Relaxed surfaces of LiAg3Ta4O12 (Pm)

Miller indices refer to the conventional cell with roughly a = 5.6 Å, b = 7.8 Å, c = 5.5 Å, beta = 90.1°. A slab's termination, or an adsorbate's site, needn't be the most stable one. Unless it was free, the lattice is the bulk crystal's, which may come from another functional.

A (10-1) slab (9 Ag, 3 Li, 36 O and 12 Ta atoms), relaxed in r2SCAN with the first 23 atoms held:
60
Lattice="7.7732 0 0 0 7.7964 0 0 0 25.6135" pbc="T T F"
Li 0 4.383 10.295
O 0 2.494 11.421
O 3.887 6.219 11.384
O 1.651 0.153 11.473
O 6.123 0.153 11.473
Ta 1.913 2.121 11.814
Ta 5.86 2.121 11.814
Ta 1.95 6.062 11.8
Ta 5.823 6.062 11.8
O 3.887 1.814 11.924
O 2.213 4.047 11.924
O 5.56 4.047 11.924
O 0 5.688 11.916
O 1.605 1.856 13.684
O 6.169 1.856 13.684
Ag 0 4.087 13.671
Ag 3.887 4.2 13.718
O 2.173 6.266 13.67
O 5.601 6.266 13.67
Ag 3.887 0.244 13.798
Li 0 0.583 14.229
O 3.887 2.419 15.318
O 0 6.49 15.355
O 3.887 1.967 7.338
O 1.939 3.955 7.342
O 5.835 3.955 7.342
O 0 5.928 7.337
O 0 1.984 7.64
O 1.956 0.036 7.774
O 5.818 0.036 7.774
Ta 1.983 2.062 7.845
Ta 5.791 2.062 7.845
O 3.887 5.863 7.834
Ta 1.878 5.839 7.893
Ta 5.895 5.839 7.893
Ag 3.887 0.104 9.65
Ag 0 0.254 9.646
O 2.166 2.278 9.64
O 5.608 2.278 9.64
O 1.588 5.592 9.679
O 6.185 5.592 9.679
Ag 3.887 4.085 9.92
O 1.64 4.154 15.446
O 6.133 4.154 15.446
O 2.237 0.251 15.851
O 5.536 0.251 15.851
O 0 1.866 15.933
Ta 1.965 2.27 15.871
Ta 5.808 2.27 15.871
Ta 1.901 6.118 15.867
Ta 5.873 6.118 15.867
O 3.887 5.794 15.958
Ag 0 0.169 17.638
Ag 3.887 0.573 17.696
O 2.244 2.435 17.666
O 5.53 2.435 17.666
Ag 3.887 4.156 17.734
O 1.518 5.95 17.658
O 6.255 5.95 17.658
Li 0 4.914 18.004

A (10-1) slab (18 Ag, 6 Li, 72 O and 24 Ta atoms), relaxed in r2SCAN with the first 42 atoms held:
120
Lattice="7.7964 0 0 0 15.5465 0 0 0 26.702" pbc="T T F"
Li 0.387 0 11.384
Li 0.387 7.773 11.384
O 6.294 0 12.51
O 2.223 3.887 12.473
O 6.294 7.773 12.51
O 2.223 11.66 12.473
O 3.953 1.651 12.562
O 3.953 6.123 12.562
O 3.953 9.424 12.562
O 3.953 13.896 12.562
Ta 5.921 1.913 12.902
Ta 2.065 1.95 12.889
Ta 2.065 5.823 12.889
Ta 5.921 5.86 12.902
Ta 2.065 9.724 12.889
Ta 5.921 9.686 12.902
Ta 2.065 13.596 12.889
Ta 5.921 13.634 12.902
O 1.692 0 13.005
O 0.051 2.213 13.013
O 5.614 3.887 13.013
O 0.051 5.56 13.013
O 1.692 7.773 13.005
O 0.051 9.987 13.013
O 5.614 11.66 13.013
O 0.051 13.333 13.013
Ag 0.091 0 14.76
O 5.656 1.605 14.772
O 2.27 2.173 14.758
Ag 0.204 3.887 14.806
O 2.27 5.601 14.758
O 5.656 6.169 14.772
Ag 0.091 7.773 14.76
O 5.656 9.378 14.772
O 2.27 9.946 14.758
Ag 0.204 11.66 14.806
O 2.27 13.374 14.758
O 5.656 13.942 14.772
Ag 4.044 3.887 14.886
Ag 4.044 11.66 14.886
Li 4.383 0 15.318
Li 4.383 7.773 15.318
Li 3.844 0 8.044
O 1.954 0 8.319
O 7.748 1.923 8.378
O 5.751 3.876 8.37
O 7.763 5.8 8.396
O 1.921 7.773 8.394
O 7.763 9.747 8.396
O 5.751 11.67 8.37
O 7.748 13.624 8.378
O 5.726 0 8.505
O 3.824 1.863 8.636
O 3.824 13.683 8.636
O 5.81 7.773 8.693
O 3.842 5.82 8.823
O 3.842 9.726 8.823
Ta 1.811 1.914 8.938
Ta 5.853 2.01 8.854
O 1.897 3.866 8.897
Ta 5.863 5.802 8.901
Ta 5.863 9.745 8.901
O 1.897 11.68 8.897
Ta 5.853 13.536 8.854
Ta 1.811 13.632 8.938
Ta 1.849 5.902 8.955
Ta 1.849 9.644 8.955
O 1.616 1.583 10.714
O 6.009 2.136 10.651
O 6.077 5.602 10.685
O 1.597 6.182 10.731
O 1.597 9.364 10.731
O 6.077 9.944 10.685
O 6.009 13.41 10.651
O 1.616 13.964 10.714
Ag 3.955 3.927 10.841
Ag 4.063 7.773 10.781
Ag 3.955 11.619 10.841
Ag 4.076 0 10.88
Ag 0.062 3.882 11.091
Ag 0.062 11.665 11.091
O 6.2 3.893 16.378
O 2.502 7.773 16.387
O 6.2 11.653 16.378
O 0.146 1.696 16.526
O 0.164 6.145 16.502
O 0.164 9.401 16.502
O 0.146 13.85 16.526
O 2.378 0 16.605
O 4.023 2.19 16.91
O 1.826 3.929 16.88
O 1.826 11.617 16.88
O 4.023 13.356 16.91
O 5.736 0 16.977
Ta 2.081 1.943 17.006
Ta 6.034 1.942 17.013
O 4.068 5.565 17.007
Ta 6.098 5.783 17.006
Ta 2.118 5.881 16.962
Ta 2.118 9.666 16.962
Ta 6.098 9.764 17.006
O 4.068 9.982 17.007
Ta 2.081 13.604 17.006
Ta 6.034 13.604 17.013
O 5.705 7.773 17.055
O 1.908 6.248 18.746
Ag 3.957 7.773 18.688
O 1.908 9.298 18.746
O 1.848 2.05 18.846
O 6.183 2.324 18.767
Ag 4.307 3.856 18.796
O 6.363 5.483 18.773
O 6.363 10.064 18.773
Ag 4.307 11.691 18.796
O 6.183 13.223 18.767
O 1.848 13.497 18.846
Ag 0.204 3.826 19.01
Ag 0.204 11.72 19.01
Li 0.867 7.773 19.107
Ag 1.56 0 19.381

A (120) slab (12 Ag, 4 Li, 48 O and 16 Ta atoms), relaxed in r2SCAN with the first 31 atoms held:
80
Lattice="5.4697 0 0 -0.106 13.6455 0 0 0 27.3783" pbc="T T F"
O 4.998 4.754 11.343
O 0.227 11.586 11.35
O 1.14 2.444 11.828
O 3.807 9.562 11.956
O 1.087 9.005 12.205
O 3.86 2.406 12.437
Li -0.032 13.283 12.526
Ta 5.407 3.506 12.834
Ag -0.054 6.907 12.836
Ta 5.354 10.321 12.846
O 2.196 0.112 12.855
O 2.978 7.049 12.934
O 1.426 4.776 13.395
O 4.161 11.928 13.54
O 1.373 11.291 13.839
O 4.214 4.72 14.096
Ag 2.557 9.223 14.441
Ta 2.632 12.664 14.425
O 0.28 2.549 14.545
Ag 2.655 2.494 14.506
Ta 2.685 5.806 14.475
O 4.945 9.362 14.538
O 1.087 7.053 15.022
O 3.86 0.525 15.15
O 1.034 13.614 15.399
O 3.807 7.015 15.631
Li 0.021 4.246 15.721
Ta 5.407 1.284 16.04
O 2.143 4.721 16.049
Ta 5.354 8.115 16.029
Ag 5.363 11.516 16.03
O 2.689 3.042 6.819
O 2.802 9.784 6.812
Ag 1.544 8.127 7.051
Ag 3.817 1.327 7.193
O 0.341 6.836 8.08
O 4.718 13.459 8.112
Ta 2.565 3.746 8.485
Ta 2.716 10.445 8.493
O 1.507 11.844 8.632
O 3.689 5.191 8.755
O 0.819 4.271 8.913
O 4.43 10.872 9.145
Ag 5.412 2.222 9.518
Ta 5.327 5.983 9.58
Ta -0.046 12.666 9.582
O 2.016 9.209 9.729
O 3.055 2.484 9.789
Li -0.06 9.286 10.09
O 1.333 0.339 10.21
O 4.235 7.47 10.324
O 1.462 6.661 10.612
O 4.022 13.64 10.811
Ta 2.647 8.019 11.317
Ta 2.7 1.197 11.384
Ag 2.679 4.699 11.409
Ag 2.637 11.581 11.406
O 2.965 11.625 16.034
O 1.279 9.467 16.568
O 4.237 2.926 16.669
O 1.409 2.186 17.027
O 4.082 9.205 17.176
O 0.345 6.931 17.594
O 4.88 0.269 17.662
Ta 2.712 3.437 17.726
Ta 2.63 10.276 17.788
Ag 2.705 7.16 18.034
O 1.449 11.926 18.393
O 3.617 5.131 18.528
Ag 2.565 0.327 18.628
O 1.04 4.208 18.825
Ta 5.38 5.689 18.922
O 3.956 11.315 18.947
Ta 5.262 12.633 18.951
O 2.066 9.179 19.141
O 3.211 2.382 19.151
Ag 0.102 2.143 19.684
Li 0.911 8.299 20.266
O 0.094 6.641 20.427
O -0.064 13.585 20.463

A (011) slab (18 Ag, 6 Li, 72 O and 24 Ta atoms), relaxed in r2SCAN with the first 52 atoms held:
120
Lattice="9.5048 0 0 -0.061 11.2153 0 0 0 28.331" pbc="T T F"
O 5.425 4.111 11.65
O 0.716 4.427 11.696
O 5.394 9.719 11.65
O 0.685 10.034 11.696
O 5.184 1.266 11.935
O 0.518 1.619 11.928
Ag 7.973 2.976 11.923
O 5.153 6.874 11.935
O 0.487 7.227 11.928
Ag 7.942 8.583 11.923
Li 3.136 0.73 12.06
Li 3.106 6.338 12.06
O 7.761 0.016 12.247
O 7.731 5.623 12.247
O 2.987 2.797 12.256
O 2.957 8.404 12.256
Ta 0.039 0.167 13.142
Ta 4.78 2.991 13.096
Ta 0.009 5.774 13.142
Ta 4.749 8.599 13.096
O 1.915 0.167 13.8
O 1.885 5.775 13.8
O 6.598 2.821 13.878
O 6.568 8.429 13.878
Ag 6.358 0.204 14.239
Ag 1.621 2.879 14.197
O 9.082 4.131 14.223
O 4.27 4.446 14.196
Ag 6.328 5.811 14.239
Ag 1.59 8.487 14.197
O 9.052 9.738 14.223
O 4.239 10.054 14.196
O 4.138 1.639 14.476
O 4.108 7.247 14.476
O 8.916 1.286 14.561
O 8.886 6.894 14.561
Ta 3.168 0.184 15.343
Ta 7.947 3.009 15.325
Ta 3.137 5.791 15.343
Ta 7.916 8.616 15.325
O 2.277 4.145 16.123
O 2.247 9.753 16.123
O 7.073 4.461 16.169
O 7.042 10.069 16.169
O 2.036 1.301 16.408
O 6.875 1.654 16.401
Ag 4.825 3.01 16.396
O 2.006 6.908 16.408
O 6.844 7.261 16.401
Ag 4.795 8.618 16.396
Li 9.493 0.765 16.533
Li 9.463 6.373 16.533
Li 5.831 1.724 7.039
O 7.389 2.7 7.335
Ag 2.757 3.248 7.339
O 7.388 8.011 7.386
O 4.089 1.571 7.647
O 2.041 5.266 7.586
Li 5.988 6.703 7.623
O 1.69 0.166 7.653
O 4.17 7.201 7.718
Ag 4.769 9.012 8.623
Ag 9.356 11.201 8.723
Ta 3.124 0.292 8.771
Ta 3.32 5.923 8.785
Ta 8.049 2.998 8.984
Ag 0.243 5.685 9.006
Ta 7.995 8.545 8.984
O 0.391 2.719 9.244
O 5.176 5.418 9.315
O 0.304 8.174 9.301
O 5.019 11.046 9.372
Ag 4.869 2.96 9.457
O 7.689 4.732 9.614
O 7.565 10.318 9.553
O 2.631 9.745 9.709
O 2.819 4.142 9.898
O 7.084 1.79 10.046
O 2.555 6.91 10.148
O 7.047 7.386 10.092
O 2.593 1.305 10.198
Ta 6.257 0.083 10.925
Ta 1.633 3.03 10.879
Ta 1.601 8.628 10.865
Ta 6.261 5.721 10.952
O 4.638 0.004 16.695
O 9.32 2.855 16.729
O 4.597 5.602 16.683
O 9.292 8.44 16.738
Ta 6.464 0.16 17.584
Ta 1.506 3.203 17.624
Ta 6.394 5.743 17.578
Ta 1.484 8.745 17.595
O 8.29 0.263 18.209
O 8.224 5.873 18.163
O 3.462 8.688 18.319
O 3.44 3.075 18.363
O 1.051 4.685 18.572
O 1.035 10.237 18.565
Ag 3.177 0.257 18.756
O 6.162 4.204 18.773
Ag 3.115 5.834 18.806
O 6.12 9.777 18.753
O 5.59 1.134 19.031
O 5.48 6.752 19.032
O 1.201 1.835 19.056
O 1.234 7.442 19.089
Ta 4.983 2.899 19.45
Ta 4.944 8.522 19.439
Ta 9.464 0.617 19.743
Ta 9.275 6.366 19.713
O 8.053 7.576 20.351
O 8.238 1.594 20.628
O 4.565 3.144 21.117
Ag 8.853 3.505 21.088
O 4.34 8.904 21.097
Ag 9.043 9.194 21.097
O 0.128 5.387 21.19
Ag 2.558 9.984 21.222
O 0.683 10.926 21.231

A (001) slab (6 Ag, 2 Li, 24 O and 8 Ta atoms), relaxed in r2SCAN with the first 16 atoms held:
40
Lattice="5.6077 0 0 0 7.7732 0 0 0 25.5261" pbc="T T F"
O 2.822 3.887 11.011
Ta 2.642 1.95 11.418
Ta 2.642 5.823 11.418
Li 4.894 0 11.523
Ag 5.439 3.887 11.453
O 2.827 0 11.762
O 1.185 2.173 12.607
O 1.185 5.601 12.607
O 3.991 2.213 12.919
O 3.991 5.56 12.919
O 5.451 0 13.651
Ag 2.737 0 14.136
Ag 2.624 3.887 14.09
Ta 5.441 1.913 14.192
Ta 5.441 5.86 14.192
O 5.582 3.887 14.486
O 4.003 2.024 7.723
O 4.003 5.75 7.723
Ag 2.776 0 8.162
O 0.235 0 8.327
Ag 2.692 3.887 8.255
O 0.274 3.887 8.742
Ta 5.431 1.884 8.838
Ta 5.431 5.89 8.838
O 1.714 1.711 9.794
O 1.714 6.062 9.794
O 4.523 1.628 10.427
O 4.523 6.145 10.427
O 1.602 1.716 15.276
O 1.602 6.058 15.276
O 4.482 1.624 15.805
O 4.482 6.149 15.805
Li 4.886 0 16.792
Ta 2.558 1.919 16.851
O 3.119 3.887 16.896
Ta 2.558 5.854 16.851
O 2.98 0 17.317
Ag 5.404 3.887 17.446
O 1.191 2.134 17.969
O 1.191 5.639 17.969

A (010) slab (12 Ag, 4 Li, 48 O and 16 Ta atoms), relaxed in r2SCAN with the first 32 atoms held:
80
Lattice="5.6077 0 0 0.1033 10.9389 0 0 0 30.4465" pbc="T T F"
O 4.095 3.952 13.01
O 4.146 9.422 13.01
O 1.288 4.265 13.051
O 1.34 9.734 13.051
Ta 5.545 2.68 13.31
Ta 2.746 5.454 13.273
Ta 5.596 8.149 13.31
Ta 2.797 10.923 13.273
O 4.422 1.161 13.619
O 1.578 1.542 13.573
O 4.473 6.631 13.619
O 1.63 7.011 13.573
Ag 2.841 2.735 15.223
O 5.555 3.221 15.223
O 2.931 5.109 15.223
Li 4.998 5.348 15.223
Ag 2.892 8.205 15.223
O 5.606 8.69 15.223
O 2.982 10.579 15.223
Li 5.049 10.818 15.223
O 4.422 1.161 16.828
O 4.473 6.631 16.828
O 1.578 1.542 16.874
O 1.63 7.011 16.874
Ta 5.545 2.68 17.136
Ta 5.596 8.149 17.136
Ta 2.746 5.454 17.174
Ta 2.797 10.923 17.174
O 4.095 3.952 17.437
O 1.288 4.265 17.396
O 4.146 9.422 17.437
O 1.34 9.734 17.396
Ag 2.543 8.362 7.313
Li 4.966 10.458 7.407
O 5.687 8.726 7.462
O 3.083 10.531 7.459
O 1.438 1.505 8.92
O 1.623 6.825 8.917
O 4.327 6.759 9.036
O 4.354 1.328 9.05
Ta 2.719 0.039 9.219
O 4.261 4.074 9.2
Ta 5.62 8.238 9.216
Ta 5.615 2.672 9.489
O 1.464 4.141 9.535
Ta 2.89 5.529 9.492
O 1.457 9.665 9.646
O 4.267 9.532 9.666
Ag 2.812 2.755 11.206
Ag 0.083 5.491 11.182
O 0.03 2.399 11.319
O 2.968 5.85 11.318
Ag 2.765 8.354 11.281
Ag 5.585 10.799 11.318
O 2.86 0.44 11.354
O 0.165 7.807 11.365
O 2.916 0.38 19.129
O 0.113 2.338 19.081
Ag 5.533 5.33 19.129
O 2.912 5.909 19.092
O 0.082 7.868 19.128
Ag 2.714 2.884 19.166
Ag 2.863 8.224 19.241
Ag 0.031 0.022 19.265
O 4.215 4.063 20.781
O 1.405 4.196 20.801
O 1.515 9.61 20.912
Ta 2.838 0.059 20.955
Ta 5.666 8.142 20.958
Ta 5.569 2.768 21.23
Ta 2.771 5.508 21.228
O 4.312 9.544 21.247
O 4.275 1.29 21.41
O 4.405 6.797 21.396
O 1.571 1.356 21.529
O 1.489 6.975 21.527
O 5.636 3.257 22.985
Li 4.914 4.989 23.039
O 3.031 5.061 22.988
Ag 2.491 2.893 23.133
